Relaxed surfaces of SrBa2Cu3O7 (Pmmm)

Miller indices refer to the conventional cell with roughly a = 3.8 Å, b = 3.9 Å, c = 11.8 Å. A slab's termination, or an adsorbate's site, needn't be the most stable one. Unless it was free, the lattice is the bulk crystal's, which may come from another functional.

A (112) slab (10 Ba, 15 Cu, 35 O and 5 Sr atoms), relaxed in r2SCAN with the first 24 atoms held:
65
Lattice="5.4509 0 0 0.008 13.1136 0 0 0 29.0742" pbc="T T F"
O 4.078 1.031 12.584
O 1.353 1.06 12.598
O 2.721 11.39 12.824
Cu 5.443 4.907 12.858
Ba 5.447 11.683 12.958
O 4.082 9.149 13.298
Ba 2.717 6.614 13.638
Cu 2.713 0.276 13.738
O 5.443 6.907 13.771
O 1.353 4.123 13.998
O 4.078 4.153 14.011
Sr 5.439 2.025 14.537
Cu 5.443 8.582 14.537
O 1.357 13.011 15.063
O 4.082 13.041 15.077
Cu 2.713 3.774 15.337
O 5.443 10.257 15.303
Ba 2.717 10.55 15.436
O 1.353 8.016 15.777
Ba 5.439 5.481 16.117
Cu 5.443 12.257 16.217
O 2.713 5.774 16.25
O 1.349 3.02 16.49
O 4.074 2.99 16.476
Cu 5.176 7.24 8.543
O 5.323 9.099 8.496
Ba 2.55 8.738 8.674
O 3.829 6.068 8.796
O 1.32 6.466 9.082
Sr 5.447 4.233 9.607
Cu 0.067 10.596 9.577
O 5.166 12.179 10.217
O 1.234 2.231 10.269
O 4.172 2.232 10.263
Cu 2.694 5.91 10.301
Ba 2.649 13.058 10.422
O 1.609 10.26 10.597
O 2.85 8.098 11.154
Cu 5.425 1.556 11.35
O 4.138 5.309 11.445
Ba 0.037 7.775 11.384
O 1.357 5.312 11.526
Cu 2.805 9.757 11.984
Sr 2.721 3.184 12.061
Sr 2.703 0.887 17.027
Cu 2.678 7.423 17.05
O 1.314 11.882 17.631
O 4.085 11.854 17.573
Ba 5.412 9.363 17.69
Cu 5.426 2.576 17.77
O 2.607 9.078 17.883
O 4.127 7.06 18.204
O 5.439 4.754 18.718
O 1.225 1.826 18.812
O 4.181 1.821 18.818
Ba 2.691 4.149 18.778
Cu 2.722 11.212 18.761
Cu 0.021 6.407 19.395
Sr 5.439 12.945 19.476
O 4.039 10.832 20.077
O 1.561 6.049 20.194
O 1.548 10.964 20.22
O 5.447 8.091 20.397
Ba 2.786 8.21 20.385
Cu 0.101 9.921 20.477

A (111) slab (8 Ba, 12 Cu, 28 O and 4 Sr atoms), relaxed in r2SCAN with the first 19 atoms held:
52
Lattice="5.4509 0 0 2.7295 12.2345 0 0 0 27.3812" pbc="T T F"
Cu 5.443 6.474 11.939
Ba 2.717 8.304 12.357
O 5.443 8.617 12.428
O 4.078 2.623 12.456
O 1.353 2.654 12.464
Cu 5.443 10.413 12.839
O 1.353 5.937 13.214
O 4.078 5.969 13.221
O 5.443 12.209 13.249
Ba 5.439 0.288 13.321
Cu 2.713 2.117 13.739
Sr 5.439 3.992 14.167
O 6.804 10.109 14.167
Cu 2.713 5.867 14.596
Ba 5.439 7.697 15.014
O 1.349 2.015 15.113
O 4.074 2.047 15.121
O 2.713 8.01 15.085
Cu 2.713 9.806 15.496
O 6.913 7.054 8.081
Sr 5.56 5.107 8.899
Cu 2.646 7.14 9.385
Ba 5.502 8.812 9.588
O 2.785 9.153 9.722
O 4.196 3.36 9.937
O 1.269 3.34 9.954
Cu 2.971 10.86 10.315
O 4.17 6.612 10.355
O 5.205 0.287 10.54
Ba 2.688 1.161 10.542
O 6.779 6.568 10.636
Cu 5.441 2.886 11.139
O 4.547 10.772 11.242
Sr 2.749 4.622 11.513
O 4.064 5.281 15.769
Ba 5.457 11.82 15.795
O 2.705 11.591 15.944
O 1.42 5.347 16.041
Cu 5.434 1.545 16.421
O 4.057 9.573 16.805
Sr 2.793 3.36 16.902
Cu 5.326 5.454 17.125
O 4.093 1.243 17.707
O 5.488 7.412 17.651
Ba 2.756 7.149 17.821
O 1.173 1.617 17.885
Cu 5.472 9.222 18.068
O 4.175 4.905 18.309
Cu 2.561 0.641 18.473
Ba 2.668 11.225 18.65
O 5.362 11.053 18.693
O 6.982 9.047 18.976
